Relaxed crystal structures

Zr13Ni26Si26C (I4/m), no spin, relaxed in r2SCAN:
{"group": "I4/m", "cell": {"a": 13.464, "c": 9.845}, "sites": [["C", "2b", 0, 0, 0.5], ["Zr", "2a", 0, 0, 0], ["Zr", "8h", 0.2328, 0.8445, 0], ["Zr", "8h", 0.3859, 0.0779, 0], ["Zr", "8h", 0.4639, 0.6792, 0], ["Si", "4e", 0, 0, 0.3222], ["Si", "16i", 0.23, 0.8473, 0.3809], ["Si", "16i", 0.3846, 0.0769, 0.3814], ["Si", "16i", 0.4602, 0.6978, 0.382], ["Ni", "16i", 0.1234, 0.918, 0.2332], ["Ni", "16i", 0.3102, 0.9618, 0.2523], ["Ni", "16i", 0.2713, 0.1551, 0.2529], ["Ni", "4d", 0, 0.5, 0.25]]}
